Relaxed structures from a DFT study of a Ge dangling bond (backed by three O) near the interface of GeO2 on Ge(001)

They can include metastable forms and reference structures, such as a clean host or a free molecule. Learned potentials proposed many of the starting structures, and made any amorphous part.

A reaction's end (Ge124H8O64), relaxed in r2SCAN:
196
Lattice="11.3532 0 0 0 11.3532 0 0.4811 -0.3806 28.5721" pbc="T T T"
O 4.991 4.806 0.071
H 4.366 9.295 0.066
O 5.782 0.59 0.565
O 3.149 2.815 0.81
O 8.557 8.212 0.797
H 11.146 5.427 1.016
Ge 7.211 1.364 1.31
Ge 2.031 7.433 1.266
Ge 9.747 9.458 1.305
Ge 1.972 1.633 1.462
Ge 4.269 4.018 1.502
Ge 10.186 4.356 1.531
Ge 3.865 9.168 1.486
Ge 7.442 7.097 1.683
Ge 0.195 8.392 2.645
Ge 8.6 11.18 2.646
Ge 2.941 5.634 2.738
Ge 3.063 11.173 2.724
Ge 0.181 2.746 2.761
Ge 5.915 2.787 2.825
Ge 5.728 8.352 2.868
Ge 8.749 5.586 3.036
Ge 10.067 1.256 4.088
Ge 1.521 9.87 4.149
Ge 4.498 1.255 4.167
Ge 1.556 4.195 4.194
Ge 7.188 9.856 4.176
Ge 7.258 4.162 4.319
Ge 4.391 6.899 4.28
Ge 10.223 7.045 4.267
Ge 3.024 2.723 5.537
Ge 8.707 2.681 5.604
Ge 2.957 8.414 5.584
Ge 8.681 8.454 5.572
Ge 0.112 11.25 5.59
Ge 5.813 5.54 5.715
Ge 0.206 5.581 5.688
Ge 5.86 11.253 5.667
Ge 1.57 1.328 6.969
Ge 10.104 4.133 7.03
Ge 7.273 7.023 7.013
Ge 4.401 9.817 7.018
Ge 10.069 9.842 7.049
Ge 7.29 1.305 7.069
Ge 4.398 4.098 7.073
Ge 1.608 7 7.083
Ge 2.978 -0.096 8.399
Ge 0.182 2.728 8.442
Ge 8.671 5.577 8.412
Ge 5.842 8.415 8.444
Ge 8.682 -0.104 8.502
Ge 5.849 2.708 8.471
Ge 3.012 5.56 8.49
Ge 0.146 8.407 8.455
Ge 7.266 4.175 9.845
Ge 1.59 9.833 9.837
Ge 4.393 1.294 9.852
Ge 10.13 1.318 9.889
Ge 1.578 4.136 9.898
Ge 4.453 6.985 9.887
Ge 10.073 6.975 9.865
Ge 7.239 9.828 9.9
Ge 0.2 -0.128 11.282
Ge 5.775 -0.118 11.289
Ge 3.017 2.715 11.308
Ge 8.705 2.788 11.252
Ge 5.853 5.549 11.301
Ge 11.494 5.564 11.286
Ge 3.02 8.435 11.265
Ge 8.663 8.39 11.301
Ge 7.201 1.395 12.579
Ge 1.588 7.006 12.642
Ge 1.627 1.254 12.725
Ge 4.423 4.152 12.741
Ge 10.104 4.159 12.749
Ge 7.238 6.97 12.732
Ge 10.129 9.808 12.684
Ge 4.384 9.832 12.775
Ge 8.625 -0.037 13.887
Ge 11.57 2.683 14.088
Ge 2.967 5.602 14.091
Ge 11.584 8.385 14.131
Ge 5.851 2.724 14.151
Ge 8.682 5.603 14.167
Ge 5.784 8.366 14.154
Ge 2.993 -0.119 14.281
Ge 7.317 9.86 15.318
Ge 10.063 1.242 15.371
Ge 1.63 4.115 15.497
Ge 7.26 4.17 15.571
Ge 4.275 7.019 15.625
Ge 10.184 6.963 15.572
Ge 4.524 1.262 15.66
Ge 1.558 9.772 15.734
Ge 9.17 8.945 16.579
Ge 10.892 10.766 16.73
Ge 8.945 2.877 16.778
Ge 3.337 3.032 16.925
Ge 11.357 5.26 16.898
Ge 5.641 5.461 16.892
Ge 6.029 11.124 16.907
O 10.105 4.082 17.311
Ge 2.956 8.397 17.292
O 4.496 4.249 17.526
H 6.917 0.62 17.814
H 0.587 5.616 18.244
O 6.373 6.451 18.183
O 8.409 8.834 18.19
O 8.458 2.153 18.326
O 10.807 0.159 18.354
O 2.529 2.468 18.401
Ge 4.704 9.727 18.403
O 2.104 7.413 18.579
O 10.684 7.486 19.335
O 3.959 11.094 19.257
O 6.755 3.921 19.559
Ge 9.208 8.396 19.68
O 5.512 8.75 19.656
O 1.12 9.724 19.658
Ge 8.255 3.024 19.819
Ge 6.362 7.224 19.759
Ge 0.967 7.987 19.798
Ge 11.096 10.783 19.908
Ge 2.63 2.976 20.069
O 9.651 4.005 20.161
O 3.864 4.187 20.28
O 1.142 3.775 20.478
O 7.968 7.465 20.459
O 9.739 9.84 20.527
Ge 5.522 4.413 20.729
Ge 3.985 0.236 20.921
O 11.547 0.711 20.964
O 5.656 6.141 20.953
O 2.91 1.594 21.097
O 8.054 1.904 21.144
Ge 10.967 3.893 21.304
O 5.622 0.672 21.35
O 1.254 7.578 21.474
O 3.5 10.232 21.895
Ge 6.591 1.908 22.106
O 10.883 5.423 22.097
O 5.902 3.515 22.179
Ge 11.263 1.09 22.647
O 10.681 2.729 22.564
O 5.71 8.435 22.584
Ge 0.43 6.726 22.78
O 10.072 -0.012 23.239
Ge 4.421 9.494 23.176
O 10.458 7.564 23.613
O 1.323 0.977 23.666
O 7.006 1.51 23.74
O 7.722 6.439 23.698
O 3.493 2.861 23.777
Ge 6.128 7.183 23.77
O 1.702 6.247 23.885
O 4.685 6.16 23.928
O 3.223 8.619 24.098
O 5.029 10.816 24.156
H 4.162 3.194 24.423
Ge 3.198 6.922 24.529
Ge 6.577 0.075 24.628
Ge 2.121 2.223 24.61
Ge 9.25 6.731 24.606
O 7.944 10.339 24.632
O 0.942 3.496 24.841
Ge 9.548 -0.289 24.889
O 10.046 5.252 25.112
O 6.038 8.231 25.189
O 10.516 9.771 25.529
O 5.307 3.547 25.721
H 9.525 0.956 25.751
H 5.799 2.755 25.971
Ge 11.244 4.294 25.959
O 8.749 7.63 26.041
O 2.699 1.501 26.099
O 6.413 0.692 26.271
O 3.097 6.694 26.268
Ge 7.106 8.019 26.538
O 1.725 10.098 26.529
H 5.013 3.921 26.56
O 10.373 3.006 26.789
O 11.778 7.678 26.908
Ge 11.516 9.401 26.883
Ge 2.634 0.103 27.111
O 0.894 5.064 27.187
O 6.396 6.632 27.325
Ge 1.74 6.605 27.402
O 6.932 9.479 27.493
O 4.206 10.764 27.453
Ge 5.94 10.943 27.545
O 8.109 4.346 27.66
Ge 9.361 3.228 28.211
O 10.765 9.888 28.392
O 8.603 1.656 28.514
Ge 6.948 5.408 28.453
O 1.774 0.564 28.564

A reaction's end (Ge124H8O64), relaxed in r2SCAN:
196
Lattice="11.3532 0 0 0 11.3532 0 0.4811 -0.3806 28.5721" pbc="T T T"
H 4.312 9.343 0.05
O 10.803 10.001 0.01
H 10.67 1.185 0.115
O 5.069 4.794 0.112
H 9.93 1.231 0.168
O 5.737 0.54 0.533
O 3.187 2.841 0.814
O 8.625 8.22 0.785
H 11.113 5.438 1.005
Ge 7.119 1.384 1.289
Ge 1.991 7.477 1.259
Ge 2.011 1.649 1.424
Ge 9.821 9.426 1.368
Ge 4.289 4.049 1.518
Ge 3.848 9.19 1.48
Ge 10.173 4.375 1.568
Ge 7.459 7.138 1.657
Ge 8.601 11.214 2.581
Ge 0.195 2.747 2.736
Ge 2.93 5.663 2.712
Ge 0.193 8.365 2.743
Ge 3.047 11.181 2.725
Ge 5.733 8.38 2.844
Ge 5.877 2.78 2.86
Ge 8.727 5.612 3.046
Ge 10.07 1.262 4.06
Ge 7.204 9.881 4.142
Ge 4.474 1.247 4.188
Ge 1.563 4.2 4.175
Ge 1.529 9.877 4.176
Ge 7.255 4.16 4.317
Ge 4.395 6.917 4.255
Ge 10.212 7.019 4.321
Ge 3.013 2.728 5.541
Ge 8.714 2.682 5.592
Ge 2.973 8.419 5.588
Ge 8.672 8.467 5.571
Ge 0.1 11.258 5.587
Ge 5.802 5.544 5.699
Ge 0.211 5.553 5.702
Ge 5.868 11.249 5.659
Ge 1.559 1.333 6.968
Ge 10.103 4.119 7.039
Ge 7.262 7.026 7.001
Ge 4.413 9.816 7.02
Ge 10.063 9.849 7.047
Ge 7.291 1.309 7.057
Ge 4.393 4.104 7.066
Ge 1.611 6.998 7.074
Ge 2.977 -0.094 8.387
Ge 8.666 5.579 8.399
Ge 0.144 8.407 8.442
Ge 5.841 8.41 8.447
Ge 8.676 -0.101 8.498
Ge 0.176 2.719 8.451
Ge 5.848 2.712 8.458
Ge 3.01 5.561 8.488
Ge 4.392 1.295 9.839
Ge 7.263 4.176 9.835
Ge 1.589 9.832 9.825
Ge 10.123 1.312 9.892
Ge 1.575 4.134 9.893
Ge 4.45 6.982 9.885
Ge 10.071 6.974 9.852
Ge 7.238 9.825 9.895
Ge 8.699 2.788 11.245
Ge 0.196 -0.136 11.275
Ge 5.771 -0.119 11.277
Ge 3.015 2.711 11.298
Ge 5.85 5.545 11.296
Ge 11.488 5.561 11.273
Ge 3.015 8.434 11.255
Ge 8.662 8.387 11.293
Ge 7.196 1.393 12.569
Ge 1.581 7.002 12.628
Ge 1.625 1.249 12.714
Ge 4.418 4.146 12.73
Ge 10.1 4.157 12.739
Ge 7.239 6.965 12.724
Ge 10.126 9.801 12.678
Ge 4.381 9.83 12.762
Ge 8.622 -0.039 13.876
Ge 5.844 2.718 14.141
Ge 11.567 2.679 14.075
Ge 2.958 5.596 14.073
Ge 5.782 8.364 14.139
Ge 11.579 8.375 14.119
Ge 8.682 5.598 14.161
Ge 2.99 -0.126 14.269
Ge 7.31 9.861 15.306
Ge 10.064 1.236 15.361
Ge 1.622 4.112 15.485
Ge 4.515 1.257 15.648
Ge 7.258 4.16 15.557
Ge 4.272 7.01 15.6
Ge 10.183 6.958 15.569
Ge 1.555 9.759 15.714
Ge 9.165 8.946 16.561
Ge 10.898 10.758 16.715
Ge 8.938 2.864 16.768
Ge 3.328 3.028 16.91
Ge 11.348 5.248 16.895
Ge 5.64 5.456 16.868
Ge 6.015 11.118 16.896
O 10.08 4.086 17.304
Ge 2.945 8.37 17.264
O 4.5 4.237 17.502
H 6.896 0.608 17.816
H 0.58 5.573 18.248
O 6.364 6.458 18.156
O 8.396 8.832 18.169
O 10.854 0.144 18.342
O 8.468 2.137 18.319
O 2.509 2.468 18.381
Ge 4.679 9.713 18.375
O 2.09 7.36 18.531
O 3.911 11.063 19.234
O 10.659 7.456 19.3
O 6.773 3.93 19.521
O 5.504 8.757 19.633
O 1.136 9.655 19.631
Ge 6.358 7.234 19.73
Ge 9.203 8.396 19.653
Ge 8.261 3.016 19.808
Ge 0.954 7.923 19.757
Ge 11.142 10.749 19.888
Ge 2.628 2.968 20.052
O 9.667 3.97 20.186
O 3.85 4.201 20.218
O 7.959 7.475 20.44
O 1.143 3.751 20.501
O 9.755 9.836 20.488
Ge 5.511 4.42 20.66
Ge 3.982 0.213 20.893
O 11.655 0.658 20.938
O 5.646 6.143 20.912
O 2.946 1.597 21.078
O 8.03 1.903 21.132
O 5.628 0.656 21.282
Ge 10.97 3.801 21.34
O 1.23 7.476 21.424
O 3.506 10.228 21.899
Ge 6.547 1.915 22.062
O 5.854 3.522 22.116
O 10.891 5.3 22.203
O 10.682 2.578 22.547
O 5.694 8.405 22.544
Ge 11.377 0.978 22.642
Ge 0.437 6.662 22.77
Ge 4.447 9.498 23.173
O 10.473 10.934 23.176
O 1.456 1.015 23.639
O 3.409 3.014 23.599
O 10.476 7.523 23.615
O 6.9 1.59 23.715
O 7.721 6.4 23.651
Ge 6.139 7.17 23.73
O 4.706 6.129 23.935
O 1.743 6.227 23.853
H 3.976 3.661 24.035
O 3.262 8.615 24.113
O 5.08 10.813 24.133
O 7.989 10.379 24.39
Ge 3.216 6.916 24.525
Ge 6.628 0.116 24.584
Ge 2.16 2.305 24.579
Ge 9.242 6.677 24.572
Ge 9.616 10.983 24.7
O 0.95 3.517 24.902
O 9.602 1.333 25.018
O 9.997 5.186 25.091
O 6.081 8.236 25.135
H 9.853 1.695 25.886
O 2.902 1.613 26.01
Ge 11.217 4.312 25.986
O 8.754 7.593 25.996
O 10.196 9.997 26.004
O 6.544 0.622 26.255
O 3.132 6.617 26.253
O 1.62 10.388 26.285
Ge 7.118 7.994 26.504
O 0.6 7.799 26.566
O 10.399 3.027 26.889
Ge 11.601 9.479 26.87
Ge 2.723 0.187 26.984
O 0.795 5.176 27.199
O 6.368 6.623 27.275
Ge 1.733 6.674 27.341
O 4.234 10.705 27.281
O 6.948 9.429 27.488
Ge 5.966 10.901 27.49
O 8.192 4.492 27.628
Ge 9.312 3.295 28.265
Ge 6.956 5.453 28.438
O 1.911 0.601 28.475
O 8.393 1.799 28.486

A reaction's end (Ge124H8O64), relaxed in r2SCAN:
196
Lattice="11.3532 0 0 0 11.3532 0 0.4811 -0.3806 28.5721" pbc="T T T"
O 5.138 4.711 0.085
H 4.394 9.302 0.102
O 5.73 0.576 0.586
O 3.165 2.832 0.808
O 8.537 8.265 0.818
H 11.05 5.367 0.927
Ge 7.161 1.371 1.327
Ge 2.05 7.472 1.295
Ge 9.747 9.492 1.312
Ge 1.957 1.674 1.447
Ge 10.072 4.281 1.395
Ge 4.297 4.022 1.499
Ge 3.874 9.205 1.519
Ge 7.435 7.158 1.736
Ge 0.188 8.408 2.65
Ge 0.144 2.794 2.711
Ge 2.963 5.651 2.724
Ge 3.04 11.206 2.722
Ge 8.598 11.212 2.65
Ge 5.894 2.79 2.861
Ge 5.726 8.398 2.917
Ge 8.757 5.565 2.982
Ge 10.078 1.287 4.077
Ge 4.478 1.259 4.184
Ge 1.548 4.207 4.159
Ge 10.209 7.03 4.24
Ge 1.513 9.886 4.151
Ge 7.197 9.893 4.198
Ge 7.263 4.184 4.312
Ge 4.391 6.912 4.29
Ge 3.006 2.739 5.53
Ge 8.707 2.698 5.596
Ge 2.95 8.426 5.585
Ge 8.684 8.455 5.561
Ge 0.102 11.265 5.586
Ge 5.813 5.547 5.716
Ge 0.209 5.59 5.668
Ge 5.854 11.272 5.684
Ge 1.563 1.339 6.965
Ge 10.108 4.145 7.021
Ge 7.272 7.032 7.008
Ge 4.399 9.823 7.02
Ge 10.066 9.847 7.041
Ge 7.29 1.326 7.069
Ge 4.389 4.106 7.066
Ge 1.6 7.007 7.076
Ge 2.974 -0.087 8.393
Ge 0.178 2.737 8.438
Ge 8.673 5.586 8.404
Ge 5.84 8.419 8.443
Ge 8.677 -0.099 8.494
Ge 5.844 2.721 8.468
Ge 3.006 5.568 8.484
Ge 0.141 8.415 8.45
Ge 4.392 1.3 9.847
Ge 7.265 4.184 9.838
Ge 1.589 9.838 9.83
Ge 10.126 1.322 9.882
Ge 1.576 4.141 9.893
Ge 4.45 6.989 9.882
Ge 10.071 6.981 9.861
Ge 7.237 9.833 9.896
Ge 8.701 2.791 11.243
Ge 0.198 -0.124 11.274
Ge 5.772 -0.114 11.284
Ge 3.016 2.718 11.303
Ge 5.851 5.553 11.296
Ge 11.49 5.567 11.28
Ge 3.018 8.44 11.258
Ge 8.66 8.395 11.298
Ge 7.2 1.396 12.573
Ge 1.587 7.009 12.633
Ge 1.627 1.255 12.719
Ge 4.424 4.153 12.733
Ge 10.1 4.16 12.742
Ge 7.235 6.972 12.728
Ge 10.131 9.811 12.677
Ge 4.382 9.834 12.771
Ge 8.628 -0.034 13.88
Ge 5.851 2.722 14.146
Ge 11.568 2.683 14.08
Ge 2.964 5.601 14.078
Ge 11.583 8.385 14.123
Ge 8.678 5.601 14.161
Ge 5.781 8.367 14.15
Ge 2.992 -0.119 14.278
Ge 7.323 9.858 15.306
Ge 10.067 1.241 15.369
Ge 1.629 4.115 15.486
Ge 7.263 4.163 15.569
Ge 4.27 7.011 15.617
Ge 10.184 6.959 15.562
Ge 4.524 1.262 15.656
Ge 1.558 9.767 15.729
Ge 9.17 8.938 16.571
Ge 10.891 10.758 16.723
Ge 8.954 2.876 16.781
Ge 3.334 3.035 16.918
Ge 11.359 5.26 16.89
Ge 5.638 5.452 16.882
Ge 6.037 11.122 16.892
O 10.108 4.086 17.326
Ge 2.949 8.383 17.285
O 4.489 4.251 17.536
H 6.915 0.609 17.818
H 0.598 5.631 18.229
O 6.385 6.434 18.172
O 8.409 8.812 18.183
O 8.48 2.144 18.333
O 10.812 0.146 18.351
O 2.5 2.476 18.383
Ge 4.712 9.707 18.366
O 2.107 7.422 18.6
O 3.959 11.083 19.203
O 10.686 7.481 19.355
O 6.747 3.889 19.547
O 5.514 8.743 19.638
Ge 6.36 7.215 19.742
Ge 9.202 8.385 19.677
O 1.114 9.726 19.708
Ge 8.257 3.011 19.823
Ge 0.968 7.988 19.819
Ge 11.078 10.779 19.91
Ge 2.602 2.945 20.06
O 9.635 4.006 20.198
O 3.847 4.141 20.303
O 1.127 3.752 20.496
O 7.961 7.45 20.455
O 9.716 9.837 20.52
Ge 5.512 4.397 20.701
Ge 3.974 0.211 20.867
O 5.634 6.124 20.921
O 11.496 0.728 20.958
O 2.855 1.53 21.05
O 8.045 1.898 21.154
O 5.6 0.694 21.293
Ge 10.958 3.875 21.33
O 1.256 7.558 21.492
O 3.532 10.183 21.827
Ge 6.565 1.902 22.089
O 10.897 5.396 22.142
O 5.897 3.524 22.174
O 10.672 2.718 22.601
O 5.733 8.378 22.569
Ge 11.237 1.07 22.651
Ge 0.443 6.71 22.805
Ge 4.446 9.464 23.12
O 10.069 -0.06 23.23
O 3.448 2.767 23.595
O 10.467 7.533 23.65
O 1.285 0.957 23.694
O 6.957 1.506 23.728
O 7.726 6.373 23.767
Ge 6.147 7.161 23.791
H 3.88 3.57 23.91
O 1.725 6.247 23.912
O 4.697 6.132 23.978
O 3.236 8.617 24.044
O 5.034 10.796 24.092
Ge 6.56 0.058 24.613
Ge 2.117 2.218 24.58
Ge 3.212 6.948 24.552
O 7.939 10.347 24.635
Ge 9.269 6.708 24.659
O 1.045 3.57 24.834
Ge 9.564 -0.326 24.89
O 10.055 5.22 25.177
O 6.052 8.241 25.18
O 10.471 9.694 25.535
H 9.615 0.914 25.749
H 7.831 3.464 25.675
O 2.8 1.517 26.029
Ge 11.344 4.328 25.994
O 8.734 7.61 26.075
O 8.106 2.673 26.152
O 6.348 0.658 26.262
H 7.317 2.121 26.312
O 3.149 6.811 26.292
O 1.66 10.209 26.448
Ge 7.091 8.02 26.556
O 10.586 3.018 26.871
O 0.471 7.719 26.943
Ge 11.513 9.43 26.887
Ge 2.635 0.144 27.079
O 1.023 5.117 27.167
O 6.336 6.661 27.344
Ge 1.805 6.673 27.44
O 4.171 10.724 27.426
O 6.934 9.494 27.488
Ge 5.9 10.923 27.567
O 8.305 4.686 27.73
Ge 9.227 3.191 27.999
O 10.772 9.926 28.398
O 1.784 0.624 28.524
O 8.472 1.652 28.479
Ge 6.949 5.495 28.513

A reaction's end (Ge124H8O64), relaxed in r2SCAN:
196
Lattice="11.3532 0 0 0 11.3532 0 0.4811 -0.3806 28.5721" pbc="T T T"
O 4.997 4.823 0.133
H 4.299 9.32 0.056
O 5.805 0.545 0.562
O 3.145 2.841 0.829
O 8.577 8.269 0.763
H 11.149 5.498 1.039
Ge 7.188 1.397 1.303
Ge 2.044 7.434 1.294
Ge 9.806 9.463 1.306
Ge 1.934 1.672 1.423
Ge 4.267 4.028 1.537
Ge 10.187 4.424 1.543
Ge 3.842 9.195 1.489
Ge 7.433 7.17 1.641
Ge 8.624 11.218 2.604
Ge 0.192 8.375 2.676
Ge 3.013 11.196 2.696
Ge 0.168 2.784 2.753
Ge 5.89 2.778 2.847
Ge 2.949 5.647 2.765
Ge 5.726 8.403 2.856
Ge 8.71 5.636 3.018
Ge 10.063 1.285 4.077
Ge 4.456 1.258 4.162
Ge 1.545 4.217 4.201
Ge 1.509 9.883 4.151
Ge 7.199 9.9 4.15
Ge 7.245 4.181 4.305
Ge 4.404 6.934 4.276
Ge 10.198 7.051 4.283
Ge 3.006 2.737 5.539
Ge 8.699 2.706 5.593
Ge 2.958 8.437 5.58
Ge 8.667 8.484 5.567
Ge 0.1 11.27 5.583
Ge 0.187 5.59 5.695
Ge 5.809 5.56 5.709
Ge 5.847 11.27 5.651
Ge 1.558 1.34 6.968
Ge 10.093 4.142 7.035
Ge 7.267 7.042 7.007
Ge 4.401 9.831 7.014
Ge 10.057 9.866 7.044
Ge 7.274 1.328 7.052
Ge 4.387 4.118 7.063
Ge 1.599 7.019 7.072
Ge 2.974 -0.082 8.391
Ge 0.171 2.736 8.442
Ge 8.664 5.594 8.407
Ge 5.834 8.426 8.441
Ge 11.49 8.426 8.444
Ge 8.665 -0.083 8.491
Ge 5.839 2.728 8.46
Ge 3 5.576 8.481
Ge 4.387 1.309 9.842
Ge 7.256 4.191 9.837
Ge 1.584 9.846 9.829
Ge 10.116 1.329 9.884
Ge 1.569 4.148 9.889
Ge 4.443 6.996 9.88
Ge 10.069 6.99 9.856
Ge 7.231 9.841 9.891
Ge 8.694 2.802 11.244
Ge 0.19 -0.117 11.272
Ge 5.766 -0.106 11.278
Ge 3.01 2.727 11.297
Ge 5.842 5.559 11.296
Ge 11.487 5.575 11.276
Ge 3.011 8.445 11.257
Ge 8.655 8.402 11.29
Ge 7.191 1.406 12.569
Ge 1.583 7.013 12.634
Ge 1.621 1.265 12.712
Ge 4.413 4.16 12.733
Ge 10.096 4.171 12.739
Ge 7.232 6.98 12.722
Ge 10.123 9.815 12.673
Ge 4.376 9.841 12.765
Ge 8.618 -0.028 13.871
Ge 5.838 2.728 14.142
Ge 11.566 2.694 14.074
Ge 2.961 5.608 14.086
Ge 5.778 8.376 14.143
Ge 11.575 8.389 14.118
Ge 8.674 5.612 14.159
Ge 2.985 -0.111 14.269
Ge 10.062 1.247 15.35
Ge 7.31 9.871 15.305
Ge 1.623 4.121 15.492
Ge 7.25 4.174 15.557
Ge 4.274 7.024 15.617
Ge 10.178 6.97 15.565
Ge 4.513 1.265 15.655
Ge 1.552 9.774 15.715
Ge 9.161 8.954 16.563
Ge 10.889 10.77 16.708
Ge 8.938 2.876 16.753
Ge 3.328 3.036 16.921
Ge 11.346 5.263 16.892
Ge 5.637 5.461 16.888
Ge 6.018 11.123 16.9
O 10.081 4.095 17.293
Ge 2.943 8.394 17.273
O 4.491 4.25 17.52
H 6.899 0.616 17.816
H 0.568 5.6 18.246
O 6.376 6.416 18.201
O 8.393 8.836 18.172
O 10.831 0.164 18.332
O 8.468 2.138 18.299
O 2.523 2.481 18.402
Ge 4.695 9.712 18.387
O 2.091 7.397 18.552
O 10.667 7.486 19.308
O 3.962 11.072 19.26
O 6.774 3.893 19.553
O 5.492 8.724 19.64
O 1.125 9.704 19.646
Ge 9.2 8.406 19.658
Ge 8.281 3.001 19.797
Ge 6.363 7.214 19.762
Ge 0.955 7.969 19.773
Ge 11.111 10.778 19.881
Ge 2.648 2.968 20.075
O 9.682 3.972 20.145
O 3.888 4.179 20.283
O 1.167 3.759 20.519
O 7.967 7.481 20.455
O 9.74 9.852 20.495
Ge 5.549 4.386 20.724
Ge 4.009 0.22 20.92
O 11.575 0.703 20.935
O 5.704 6.112 20.977
O 2.938 1.579 21.083
O 8.082 1.877 21.118
O 5.652 0.654 21.337
Ge 10.974 3.851 21.315
O 1.231 7.537 21.445
O 3.52 10.249 21.931
Ge 6.631 1.879 22.093
O 10.879 5.367 22.128
O 5.922 3.483 22.177
O 5.681 8.394 22.497
Ge 11.287 1.049 22.624
O 10.654 2.671 22.557
Ge 0.388 6.72 22.762
O 10.146 -0.131 23.184
Ge 4.468 9.49 23.183
O 10.365 7.572 23.5
O 1.361 0.991 23.624
O 3.363 2.953 23.594
O 7.686 6.373 23.626
Ge 6.087 7.108 23.647
O 7.091 1.499 23.718
O 4.627 6.096 23.84
O 1.653 6.295 23.902
H 3.884 3.646 24.018
O 3.254 8.621 24.097
O 5.137 10.793 24.143
Ge 3.187 6.924 24.509
Ge 2.083 2.278 24.564
Ge 9.193 6.751 24.55
Ge 6.656 0.104 24.659
O 8.024 10.365 24.709
O 0.884 3.516 24.833
Ge 9.713 10.859 24.838
O 10.077 5.336 25.079
O 5.968 8.164 25.06
O 10.52 9.482 25.512
O 10.259 0.715 25.95
O 2.802 1.593 26
H 9.996 1.652 25.968
Ge 11.244 4.381 25.958
O 8.62 7.595 25.99
O 3.169 6.621 26.236
O 6.43 0.698 26.287
O 1.702 10.262 26.382
Ge 6.965 7.973 26.459
O 10.291 3.148 26.781
O 0.604 7.683 26.842
Ge 11.62 9.389 26.849
Ge 2.606 0.229 27.055
O 0.928 5.067 27.195
O 6.26 6.604 27.267
Ge 1.84 6.578 27.411
O 6.69 9.396 27.429
O 4.143 10.873 27.5
Ge 5.885 10.965 27.533
O 8.108 4.491 27.646
H 8.978 -0.297 27.705
H 8.608 10.415 27.771
Ge 9.317 3.361 28.241
Ge 6.887 5.473 28.447
O 1.721 0.727 28.478
O 8.515 1.82 28.541
O 11.069 9.802 28.459
